Relaxed structures: I4/mcm Mo5Ge3(110) on I41md TaAs(001)

1 cell of Mo5Ge3(110) on 3 of TaAs(001), with [001] along [1-10]; the film is strained by +4.9% and −1.8% in the plane and −1.0% along its normal. The learned potential PET-MAD placed the film on the substrate, for up to three pairs of terminations. DFT then relaxed up to 6 Å on each side of the interface, with the rest of the substrate held and the rest of the film rigid, and the same atoms of each slab alone.

The interface (12 As, 12 Ge, 20 Mo and 12 Ta atoms), relaxed in r2SCAN+rVV10:
56
Lattice="3.4374 3.4374 0 -6.8749 3.4374 0 0 0 38.4" pbc="T T F"
As 0.003 1.709 7.161
As -3.434 5.146 7.161
As 0.003 5.146 7.161
Ta -5.15 3.426 8.119
Ta -1.712 3.426 8.119
Ta 1.725 3.426 8.119
As -6.871 3.435 10.123
As -3.433 3.435 10.123
As 0.004 3.435 10.123
Ta -1.715 1.717 11.106
Ta -5.152 5.155 11.106
Ta -1.715 5.155 11.106
As -5.133 3.443 13.05
As -1.719 3.436 13.056
As 1.697 3.433 13.05
Ta -0.045 1.707 13.992
Ta -3.391 5.169 13.99
Ta -0.003 5.156 14.048
As 1.722 1.722 15.821
As -1.775 1.802 16.061
As -1.673 5.09 16.069
Ta -0.006 0.012 16.66
Ta 0.063 3.392 17.01
Ta -3.503 3.486 17.032
Ge 1.686 1.743 18.695
Mo -1.113 1.096 18.764
Mo -2.41 5.851 18.794
Mo -3.383 3.35 19.823
Mo -0.129 3.587 19.816
Mo 0.835 0.889 21.073
Ge -1.755 1.771 21.116
Mo 2.527 2.611 21.074
Ge -1.755 5.162 21.13
Mo -3.422 3.41 22.429
Mo -0.089 3.523 22.417
Ge 1.68 1.751 23.413
Mo -1.03 1.014 23.478
Mo -2.487 5.929 23.481
Ge -3.475 1.75 24.519
Ge -1.757 3.47 24.514
Ge -0.035 0.029 25.629
Mo 0.681 2.75 25.563
Mo -4.195 4.186 25.565
Mo -1.802 1.793 26.608
Mo -1.711 5.136 26.606
Ge -3.426 3.418 27.936
Ge -0.088 3.517 27.932
Mo 0.821 0.886 27.954
Mo 2.545 2.612 27.956
Mo -1.735 1.724 29.274
Mo -1.774 5.206 29.28
Mo 0.685 2.747 30.238
Mo -4.197 4.195 30.242
Ge -0.032 0.029 30.412
Ge -3.472 1.75 31.282
Ge -1.757 3.473 31.281

The strained slab of I4/mcm Mo5Ge3(110) alone (12 Ge and 20 Mo atoms), relaxed in r2SCAN+rVV10:
32
Lattice="3.4374 3.4374 0 -6.8749 3.4374 0 0 0 25.92" pbc="T T F"
Ge 1.666 1.77 6.462
Mo -0.904 0.905 6.91
Mo -2.64 6.074 6.91
Mo -3.529 3.485 7.874
Mo -0.013 3.493 7.874
Mo 0.804 0.917 9.108
Ge -1.817 1.845 9.062
Mo 2.529 2.624 9.108
Ge -1.725 5.133 9.061
Mo -3.453 3.428 10.402
Mo -0.089 3.55 10.404
Ge 1.666 1.771 11.443
Mo -1.064 1.05 11.455
Mo -2.479 5.929 11.454
Ge -3.49 1.771 12.53
Ge -1.772 3.491 12.525
Ge -0.05 0.051 13.64
Mo 0.666 2.771 13.574
Mo -4.21 4.207 13.576
Mo -1.817 1.814 14.619
Mo -1.725 5.157 14.617
Ge -3.441 3.439 15.947
Ge -0.103 3.538 15.943
Mo 0.806 0.907 15.965
Mo 2.53 2.633 15.967
Mo -1.75 1.745 17.285
Mo -1.789 5.227 17.291
Mo 0.671 2.769 18.249
Mo -4.212 4.216 18.253
Ge -0.047 0.05 18.423
Ge -3.487 1.771 19.294
Ge -1.772 3.495 19.292

The interface (12 As, 12 Ge, 20 Mo and 12 Ta atoms), relaxed in r2SCAN+rVV10:
56
Lattice="3.4374 3.4374 0 -6.8749 3.4374 0 0 0 38.4" pbc="T T F"
As 0.003 1.709 7.04
As -3.434 5.146 7.04
As 0.003 5.146 7.04
Ta -5.15 3.426 7.998
Ta -1.712 3.426 7.998
Ta 1.725 3.426 7.998
As -6.871 3.435 10.002
As -3.433 3.435 10.002
As 0.004 3.435 10.002
Ta -1.715 1.717 10.985
Ta -5.152 5.155 10.985
Ta -1.715 5.155 10.985
As -5.172 3.43 12.925
As -1.698 3.445 12.925
As 1.721 3.437 12.948
Ta -3.408 1.738 13.885
Ta 0.002 1.718 13.925
Ta -3.462 5.136 13.887
As -1.716 5.162 15.735
As -1.693 1.822 15.882
As -5.179 5.06 15.884
Ta 0.078 3.525 16.774
Ta -3.514 6.797 16.775
Ta -3.432 3.444 16.984
Ge -1.717 5.169 18.26
Ge 1.72 3.455 18.957
Mo -0.955 2.636 19.097
Mo -5.92 4.276 19.09
Mo -3.393 1.801 20.058
Mo -3.483 5.106 20.055
Mo -0.842 0.864 21.397
Mo 0.843 2.609 21.396
Ge -5.129 3.402 21.402
Ge -1.748 3.508 21.404
Mo -3.472 1.806 22.71
Mo -3.405 5.104 22.71
Ge 1.719 3.455 23.71
Mo -1 2.735 23.772
Mo -5.875 4.176 23.773
Ge -3.436 3.453 24.819
Ge -1.718 5.173 24.824
Ge -0.002 1.737 25.934
Mo 0.718 4.453 25.87
Mo -4.156 5.891 25.868
Mo -5.127 3.399 26.916
Mo -1.756 3.509 26.916
Ge -3.461 1.819 28.229
Ge -3.417 5.088 28.229
Mo -0.868 0.892 28.27
Mo 0.868 2.583 28.265
Mo -5.254 3.386 29.573
Mo -1.626 3.524 29.579
Mo 0.746 4.46 30.495
Mo -4.185 5.889 30.493
Ge -0.001 1.742 30.747
Ge -3.439 3.455 31.405

The strained slab of I4/mcm Mo5Ge3(110) alone (12 Ge and 20 Mo atoms), relaxed in r2SCAN+rVV10:
32
Lattice="3.4374 3.4374 0 -6.8749 3.4374 0 0 0 26.88" pbc="T T F"
Ge -1.724 5.194 6.854
Ge 1.714 3.475 7.489
Mo -0.962 2.755 7.778
Mo -5.922 4.197 7.779
Mo -3.37 1.873 8.712
Mo -3.516 5.077 8.711
Mo -0.851 0.871 9.995
Mo 0.84 2.642 9.995
Ge -5.156 3.409 10.039
Ge -1.73 3.542 10.039
Mo -3.462 1.828 11.329
Mo -3.423 5.122 11.33
Ge 1.714 3.475 12.33
Mo -1.005 2.755 12.392
Mo -5.88 4.196 12.393
Ge -3.441 3.473 13.438
Ge -1.723 5.193 13.444
Mo 0.713 4.473 14.49
Mo -4.161 5.911 14.488
Ge -0.007 1.758 14.554
Mo -5.132 3.42 15.535
Mo -1.761 3.529 15.536
Ge -3.466 1.839 16.848
Ge -3.422 5.108 16.848
Mo -0.873 0.912 16.889
Mo 0.862 2.603 16.885
Mo -5.259 3.406 18.193
Mo -1.631 3.545 18.198
Mo 0.741 4.48 19.114
Mo -4.19 5.91 19.113
Ge -0.006 1.762 19.367
Ge -3.444 3.475 20.024

The interface (12 As, 12 Ge, 20 Mo and 12 Ta atoms), relaxed in r2SCAN+rVV10:
56
Lattice="3.4374 3.4374 0 -6.8749 3.4374 0 0 0 38.4" pbc="T T F"
As 0.003 1.709 7.117
As -3.434 5.146 7.117
As 0.003 5.146 7.117
Ta -5.15 3.426 8.075
Ta -1.712 3.426 8.075
Ta 1.725 3.426 8.075
As -6.871 3.435 10.079
As -3.433 3.435 10.079
As 0.004 3.435 10.079
Ta -1.715 1.717 11.062
Ta -5.152 5.155 11.062
Ta -1.715 5.155 11.062
As -5.155 3.436 13.01
As -1.713 3.441 13.002
As 1.715 3.432 13.002
Ta -3.42 1.723 13.957
Ta -0.016 1.712 13.957
Ta -3.436 5.155 13.962
As 1.672 1.773 15.907
As -1.671 5.105 15.908
As -1.718 1.721 15.984
Ta -6.852 3.433 16.805
Ta -3.46 3.445 16.806
Ta 0.001 3.439 16.962
Ge -5.158 3.441 18.84
Ge -3.438 5.159 18.829
Mo -0.821 0.822 19.445
Mo -2.619 2.623 19.446
Ge -0.002 3.442 19.558
Mo 1.699 1.736 20.768
Mo -1.704 5.148 20.769
Ge -3.441 3.447 21.947
Ge 3.435 3.438 21.947
Mo -0.864 2.581 21.971
Mo 0.859 4.305 21.971
Mo -5.101 5.104 23.338
Mo -1.781 5.22 23.338
Ge -0.003 3.443 24.308
Mo -0.724 0.725 24.369
Mo -2.719 2.724 24.37
Ge -5.16 3.444 25.421
Ge -3.443 5.163 25.416
Ge -1.722 1.724 26.505
Mo 0.992 2.446 26.485
Mo -1.001 4.44 26.48
Mo -3.469 3.469 27.518
Mo -3.414 6.848 27.518
Mo -0.862 2.582 28.847
Mo 0.856 4.302 28.849
Ge -5.079 5.075 28.864
Ge -1.807 5.242 28.861
Mo -0.068 0.071 30.111
Mo -3.374 3.373 30.105
Mo 0.86 2.583 31.005
Mo -0.866 4.306 31.001
Ge -1.717 1.724 31.316

The strained slab of I4/mcm Mo5Ge3(110) alone (12 Ge and 20 Mo atoms), relaxed in r2SCAN+rVV10:
32
Lattice="3.4374 3.4374 0 -6.8749 3.4374 0 0 0 25.92" pbc="T T F"
Ge -5.165 3.448 6.612
Ge -3.447 5.168 6.634
Ge -0.01 3.449 7.441
Mo -0.781 0.8 7.675
Mo -2.676 2.66 7.675
Mo 1.707 1.707 8.67
Mo -1.728 5.192 8.669
Mo -0.869 2.604 9.944
Mo 0.848 4.295 9.943
Ge -3.468 3.48 9.97
Ge -3.427 6.855 9.97
Mo -5.115 5.102 11.286
Mo -1.781 5.234 11.286
Mo -0.73 0.731 12.344
Mo -2.726 2.73 12.345
Ge -0.01 3.449 12.282
Ge -5.167 3.45 13.396
Ge -3.449 5.169 13.39
Ge -1.729 1.73 14.479
Mo 0.985 2.452 14.459
Mo -1.007 4.446 14.454
Mo -3.476 3.475 15.492
Mo -3.421 6.854 15.492
Mo -0.869 2.588 16.822
Mo 0.85 4.308 16.823
Ge -5.085 5.081 16.838
Ge -1.814 5.248 16.835
Mo -0.075 0.077 18.085
Mo -3.381 3.379 18.08
Mo 0.853 2.589 18.979
Mo -0.872 4.312 18.976
Ge -1.724 1.73 19.29
